Relaxed structures from a DFT study of the reaction CH3* + H* → CH4(g) (recombinative desorption) at neighbouring atoms of two dimers in one row (Si-CH3 and Si-H) on otherwise H-covered Si(001)-2×1

They can include metastable forms and reference structures, such as a clean host or a free molecule. Learned potentials proposed many of the starting structures, and made any amorphous part.

A slab (CH50Si112), relaxed in r2SCAN+rVV10 with the first 64 atoms held:
163
Lattice="15.3748 0 0 0 15.3748 0 0 0 25" pbc="T T F"
H 1.922 0.789 6
H 5.766 0.789 6
H 9.609 0.789 6
H 13.453 0.789 6
H 1.922 3.055 6
H 5.766 3.055 6
H 9.609 3.055 6
H 13.453 3.055 6
H 1.922 4.633 6
H 5.766 4.633 6
H 9.609 4.633 6
H 13.453 4.633 6
H 1.922 6.899 6
H 5.766 6.899 6
H 9.609 6.899 6
H 13.453 6.899 6
H 1.922 8.476 6
H 5.766 8.476 6
H 9.609 8.476 6
H 13.453 8.476 6
H 1.922 10.742 6
H 5.766 10.742 6
H 9.609 10.742 6
H 13.453 10.742 6
H 1.922 12.32 6
H 5.766 12.32 6
H 9.609 12.32 6
H 13.453 12.32 6
H 1.922 14.586 6
H 5.766 14.586 6
H 9.609 14.586 6
H 13.453 14.586 6
Si 1.922 1.922 6.968
Si 5.766 1.922 6.968
Si 9.609 1.922 6.968
Si 13.453 1.922 6.968
Si 1.922 5.766 6.968
Si 5.766 5.766 6.968
Si 9.609 5.766 6.968
Si 13.453 5.766 6.968
Si 1.922 9.609 6.968
Si 5.766 9.609 6.968
Si 9.609 9.609 6.968
Si 13.453 9.609 6.968
Si 1.922 13.453 6.968
Si 5.766 13.453 6.968
Si 9.609 13.453 6.968
Si 13.453 13.453 6.968
Si 0 1.922 8.327
Si 3.844 1.922 8.327
Si 7.687 1.922 8.327
Si 11.531 1.922 8.327
Si 0 5.766 8.327
Si 3.844 5.766 8.327
Si 7.687 5.766 8.327
Si 11.531 5.766 8.327
Si 0 9.609 8.327
Si 3.844 9.609 8.327
Si 7.687 9.609 8.327
Si 11.531 9.609 8.327
Si 0 13.453 8.327
Si 3.844 13.453 8.327
Si 7.687 13.453 8.327
Si 11.531 13.453 8.327
Si 3.877 0 9.684
Si 7.655 0 9.685
Si 11.564 0.001 9.684
Si 15.341 0 9.684
Si 3.877 3.844 9.683
Si 7.655 3.843 9.685
Si 11.563 3.844 9.684
Si 15.342 3.844 9.685
Si 3.876 7.687 9.685
Si 7.654 7.687 9.685
Si 11.565 7.688 9.684
Si 15.342 7.688 9.685
Si 3.878 11.531 9.684
Si 7.656 11.531 9.685
Si 11.564 11.532 9.685
Si 15.342 11.531 9.685
Si 1.922 0 10.958
Si 9.609 0 10.959
Si 1.923 3.845 10.959
Si 9.609 3.845 10.959
Si 1.922 7.688 10.956
Si 9.61 7.687 10.957
Si 1.922 11.532 10.958
Si 9.609 11.529 10.96
Si 5.766 0 11.127
Si 13.453 0 11.126
Si 5.766 3.844 11.125
Si 13.453 3.844 11.126
Si 5.765 7.686 11.126
Si 13.453 7.688 11.127
Si 5.766 11.531 11.126
Si 13.453 11.532 11.126
Si 1.922 1.923 12.273
Si 9.609 1.923 12.275
Si 1.923 5.767 12.274
Si 9.61 5.768 12.273
Si 1.922 9.609 12.273
Si 9.609 9.606 12.274
Si 1.922 13.453 12.275
Si 9.61 13.452 12.274
Si 5.765 1.923 12.527
Si 13.454 1.922 12.527
Si 5.769 5.764 12.527
Si 13.452 5.765 12.528
Si 5.768 9.609 12.527
Si 13.453 9.61 12.527
Si 5.766 13.452 12.526
Si 13.452 13.453 12.527
Si 0.109 1.922 13.766
Si 3.734 1.922 13.767
Si 7.796 1.923 13.768
Si 11.421 1.923 13.768
Si 0.109 5.766 13.766
Si 3.737 5.766 13.766
Si 7.799 5.778 13.767
Si 11.423 5.769 13.769
Si 0.109 9.61 13.765
Si 3.737 9.61 13.765
Si 7.798 9.598 13.769
Si 11.421 9.607 13.768
Si 0.11 13.453 13.768
Si 3.735 13.452 13.767
Si 7.796 13.452 13.767
Si 11.422 13.452 13.767
Si 0.718 0.001 14.988
Si 3.127 0.001 14.987
Si 8.405 0 14.987
Si 10.814 0 14.987
Si 0.718 3.844 14.987
Si 3.126 3.845 14.988
Si 8.405 3.849 14.981
Si 10.814 3.846 14.986
Si 0.717 7.688 14.986
Si 3.126 7.688 14.985
Si 8.387 7.688 15.023
Si 10.8 7.688 14.986
Si 0.719 11.531 14.987
Si 3.127 11.53 14.987
Si 8.404 11.528 14.982
Si 10.813 11.529 14.987
H 0.184 0.001 16.383
H 3.662 -0.001 16.381
H 11.348 0.003 16.381
H 0.183 3.846 16.381
H 3.664 3.847 16.381
H 7.874 3.844 16.378
H 11.346 3.845 16.381
H 0.187 7.688 16.382
H 3.659 7.688 16.38
H 11.342 7.689 16.379
H 0.186 11.528 16.382
H 3.664 11.53 16.379
H 7.87 11.535 16.378
H 11.344 11.528 16.382
H 7.87 15.372 16.381
H 6.602 7.699 16.752
C 7.694 7.688 16.777
H 8.018 6.797 17.319
H 8.031 8.568 17.326

A slab (CH52Si112), relaxed in r2SCAN+rVV10 with the first 64 atoms held:
165
Lattice="15.3748 0 0 0 15.3748 0 0 0 25" pbc="T T F"
H 1.922 0.789 6
H 5.766 0.789 6
H 9.609 0.789 6
H 13.453 0.789 6
H 1.922 3.055 6
H 5.766 3.055 6
H 9.609 3.055 6
H 13.453 3.055 6
H 1.922 4.633 6
H 5.766 4.633 6
H 9.609 4.633 6
H 13.453 4.633 6
H 1.922 6.899 6
H 5.766 6.899 6
H 9.609 6.899 6
H 13.453 6.899 6
H 1.922 8.476 6
H 5.766 8.476 6
H 9.609 8.476 6
H 13.453 8.476 6
H 1.922 10.742 6
H 5.766 10.742 6
H 9.609 10.742 6
H 13.453 10.742 6
H 1.922 12.32 6
H 5.766 12.32 6
H 9.609 12.32 6
H 13.453 12.32 6
H 1.922 14.586 6
H 5.766 14.586 6
H 9.609 14.586 6
H 13.453 14.586 6
Si 1.922 1.922 6.968
Si 5.766 1.922 6.968
Si 9.609 1.922 6.968
Si 13.453 1.922 6.968
Si 1.922 5.766 6.968
Si 5.766 5.766 6.968
Si 9.609 5.766 6.968
Si 13.453 5.766 6.968
Si 1.922 9.609 6.968
Si 5.766 9.609 6.968
Si 9.609 9.609 6.968
Si 13.453 9.609 6.968
Si 1.922 13.453 6.968
Si 5.766 13.453 6.968
Si 9.609 13.453 6.968
Si 13.453 13.453 6.968
Si 0 1.922 8.327
Si 3.844 1.922 8.327
Si 7.687 1.922 8.327
Si 11.531 1.922 8.327
Si 0 5.766 8.327
Si 3.844 5.766 8.327
Si 7.687 5.766 8.327
Si 11.531 5.766 8.327
Si 0 9.609 8.327
Si 3.844 9.609 8.327
Si 7.687 9.609 8.327
Si 11.531 9.609 8.327
Si 0 13.453 8.327
Si 3.844 13.453 8.327
Si 7.687 13.453 8.327
Si 11.531 13.453 8.327
Si 3.877 0 9.684
Si 7.655 0 9.684
Si 11.564 0 9.684
Si 15.342 0 9.684
Si 3.877 3.844 9.684
Si 7.655 3.843 9.683
Si 11.565 3.843 9.683
Si 15.342 3.844 9.684
Si 3.877 7.687 9.684
Si 7.655 7.688 9.684
Si 11.564 7.688 9.684
Si 15.342 7.688 9.684
Si 3.877 11.531 9.684
Si 7.655 11.531 9.684
Si 11.564 11.531 9.684
Si 15.342 11.531 9.684
Si 1.922 0 10.958
Si 9.61 0 10.957
Si 1.922 3.844 10.958
Si 9.61 3.842 10.956
Si 1.922 7.688 10.958
Si 9.609 7.688 10.958
Si 1.922 11.531 10.958
Si 9.61 11.53 10.959
Si 5.766 0 11.126
Si 13.453 0 11.125
Si 5.766 3.843 11.125
Si 13.454 3.844 11.125
Si 5.766 7.688 11.126
Si 13.453 7.687 11.126
Si 5.767 11.531 11.126
Si 13.453 11.53 11.126
Si 1.923 1.922 12.274
Si 9.61 1.922 12.274
Si 1.923 5.766 12.274
Si 9.61 5.764 12.27
Si 1.922 9.609 12.274
Si 9.609 9.609 12.276
Si 1.922 13.453 12.273
Si 9.61 13.453 12.272
Si 5.767 1.922 12.527
Si 13.454 1.922 12.527
Si 5.767 5.765 12.526
Si 13.454 5.765 12.526
Si 5.767 9.609 12.528
Si 13.453 9.609 12.528
Si 5.767 13.453 12.527
Si 13.453 13.453 12.526
Si 0.11 1.922 13.767
Si 3.735 1.922 13.767
Si 7.798 1.922 13.767
Si 11.423 1.922 13.767
Si 0.111 5.766 13.768
Si 3.736 5.766 13.768
Si 7.799 5.765 13.764
Si 11.422 5.765 13.763
Si 0.11 9.609 13.768
Si 3.735 9.61 13.767
Si 7.798 9.609 13.771
Si 11.422 9.608 13.769
Si 0.11 13.453 13.767
Si 3.735 13.453 13.767
Si 7.798 13.452 13.766
Si 11.422 13.453 13.765
Si 0.718 0 14.987
Si 3.127 0 14.987
Si 8.406 -0.001 14.986
Si 10.814 -0.001 14.986
Si 0.719 3.844 14.987
Si 3.127 3.844 14.987
Si 8.407 3.845 14.985
Si 10.815 3.845 14.985
Si 0.72 7.688 14.988
Si 3.13 7.688 14.988
Si 8.407 7.684 14.987
Si 10.815 7.684 14.986
Si 0.717 11.531 14.986
Si 3.126 11.532 14.986
Si 8.405 11.532 14.988
Si 10.814 11.533 14.986
H 0.183 -0.001 16.38
H 3.662 0 16.381
H 0.183 3.843 16.381
H 3.663 3.844 16.381
H 7.872 3.847 16.379
H 11.35 3.847 16.379
H 0.185 7.688 16.382
H 3.671 7.692 16.381
H 7.865 7.673 16.377
H 11.36 7.676 16.375
H 0.182 11.531 16.38
H 3.657 11.534 16.381
H 7.869 11.539 16.38
H 11.354 11.538 16.378
H 7.872 15.372 16.38
H 11.349 15.373 16.38
H 9.756 9.766 17.696
H 9.686 8.242 18.603
H 8.298 9.35 18.623
C 9.384 9.287 18.599
H 9.8 9.791 19.469

A slab (CH50Si112), relaxed in r2SCAN+rVV10 with the first 64 atoms held:
163
Lattice="15.3748 0 0 0 15.3748 0 0 0 25" pbc="T T F"
H 1.922 0.789 6
H 5.766 0.789 6
H 9.609 0.789 6
H 13.453 0.789 6
H 1.922 3.055 6
H 5.766 3.055 6
H 9.609 3.055 6
H 13.453 3.055 6
H 1.922 4.633 6
H 5.766 4.633 6
H 9.609 4.633 6
H 13.453 4.633 6
H 1.922 6.899 6
H 5.766 6.899 6
H 9.609 6.899 6
H 13.453 6.899 6
H 1.922 8.476 6
H 5.766 8.476 6
H 9.609 8.476 6
H 13.453 8.476 6
H 1.922 10.742 6
H 5.766 10.742 6
H 9.609 10.742 6
H 13.453 10.742 6
H 1.922 12.32 6
H 5.766 12.32 6
H 9.609 12.32 6
H 13.453 12.32 6
H 1.922 14.586 6
H 5.766 14.586 6
H 9.609 14.586 6
H 13.453 14.586 6
Si 1.922 1.922 6.968
Si 5.766 1.922 6.968
Si 9.609 1.922 6.968
Si 13.453 1.922 6.968
Si 1.922 5.766 6.968
Si 5.766 5.766 6.968
Si 9.609 5.766 6.968
Si 13.453 5.766 6.968
Si 1.922 9.609 6.968
Si 5.766 9.609 6.968
Si 9.609 9.609 6.968
Si 13.453 9.609 6.968
Si 1.922 13.453 6.968
Si 5.766 13.453 6.968
Si 9.609 13.453 6.968
Si 13.453 13.453 6.968
Si 0 1.922 8.327
Si 3.844 1.922 8.327
Si 7.687 1.922 8.327
Si 11.531 1.922 8.327
Si 0 5.766 8.327
Si 3.844 5.766 8.327
Si 7.687 5.766 8.327
Si 11.531 5.766 8.327
Si 0 9.609 8.327
Si 3.844 9.609 8.327
Si 7.687 9.609 8.327
Si 11.531 9.609 8.327
Si 0 13.453 8.327
Si 3.844 13.453 8.327
Si 7.687 13.453 8.327
Si 11.531 13.453 8.327
Si 3.876 0 9.683
Si 7.655 0 9.683
Si 11.567 0 9.681
Si 15.343 0 9.683
Si 3.876 3.843 9.683
Si 7.655 3.844 9.683
Si 11.567 3.843 9.681
Si 15.343 3.843 9.683
Si 3.875 7.688 9.684
Si 7.656 7.688 9.686
Si 11.561 7.689 9.688
Si 15.341 7.687 9.683
Si 3.875 11.531 9.684
Si 7.656 11.53 9.686
Si 11.561 11.529 9.688
Si 15.341 11.531 9.684
Si 1.922 0 10.958
Si 9.612 0.003 10.953
Si 1.922 3.844 10.958
Si 9.612 3.841 10.953
Si 1.921 7.687 10.958
Si 9.606 7.691 10.968
Si 1.921 11.531 10.958
Si 9.606 11.528 10.969
Si 5.765 0.002 11.123
Si 13.455 0.001 11.123
Si 5.765 3.842 11.123
Si 13.455 3.843 11.123
Si 5.765 7.687 11.125
Si 13.453 7.687 11.126
Si 5.765 11.532 11.125
Si 13.453 11.531 11.126
Si 1.922 1.922 12.274
Si 9.611 1.922 12.27
Si 1.921 5.765 12.274
Si 9.613 5.763 12.271
Si 1.919 9.609 12.273
Si 9.611 9.609 12.302
Si 1.921 13.453 12.274
Si 9.614 13.456 12.271
Si 5.765 1.922 12.527
Si 13.454 1.922 12.526
Si 5.76 5.764 12.522
Si 13.456 5.763 12.524
Si 5.754 9.609 12.526
Si 13.456 9.609 12.527
Si 5.76 13.455 12.522
Si 13.456 13.455 12.524
Si 0.11 1.922 13.767
Si 3.735 1.922 13.768
Si 7.798 1.922 13.762
Si 11.422 1.922 13.765
Si 0.109 5.765 13.768
Si 3.733 5.765 13.768
Si 7.79 5.753 13.755
Si 11.426 5.762 13.763
Si 0.109 9.609 13.769
Si 3.728 9.609 13.769
Si 7.767 9.609 13.789
Si 11.436 9.609 13.78
Si 0.109 13.454 13.767
Si 3.733 13.453 13.768
Si 7.79 13.466 13.755
Si 11.427 13.458 13.763
Si 8.424 7.675 14.929
Si 8.424 11.544 14.928
Si 0.718 0 14.987
Si 3.126 0.001 14.988
Si 8.406 0.004 14.984
Si 10.814 0.002 14.985
Si 0.718 3.843 14.987
Si 3.126 3.843 14.988
Si 8.406 3.84 14.984
Si 10.814 3.843 14.985
Si 0.717 7.686 14.988
Si 3.125 7.686 14.988
Si 10.822 7.681 14.985
Si 0.717 11.532 14.987
Si 3.125 11.532 14.988
Si 10.823 11.538 14.983
H 0.182 0 16.381
H 3.662 0 16.381
H 7.867 0.002 16.377
H 11.349 0.002 16.379
H 0.182 3.843 16.381
H 3.662 3.844 16.381
H 7.868 3.842 16.377
H 11.348 3.843 16.379
H 0.181 7.686 16.381
H 3.661 7.688 16.382
H 11.346 7.668 16.382
H 0.181 11.532 16.381
H 3.661 11.532 16.382
H 11.343 11.55 16.382
H 9.359 9.806 17.43
H 9.271 8.281 18.339
C 8.976 9.328 18.331
H 7.89 9.402 18.344
H 9.388 9.831 19.204
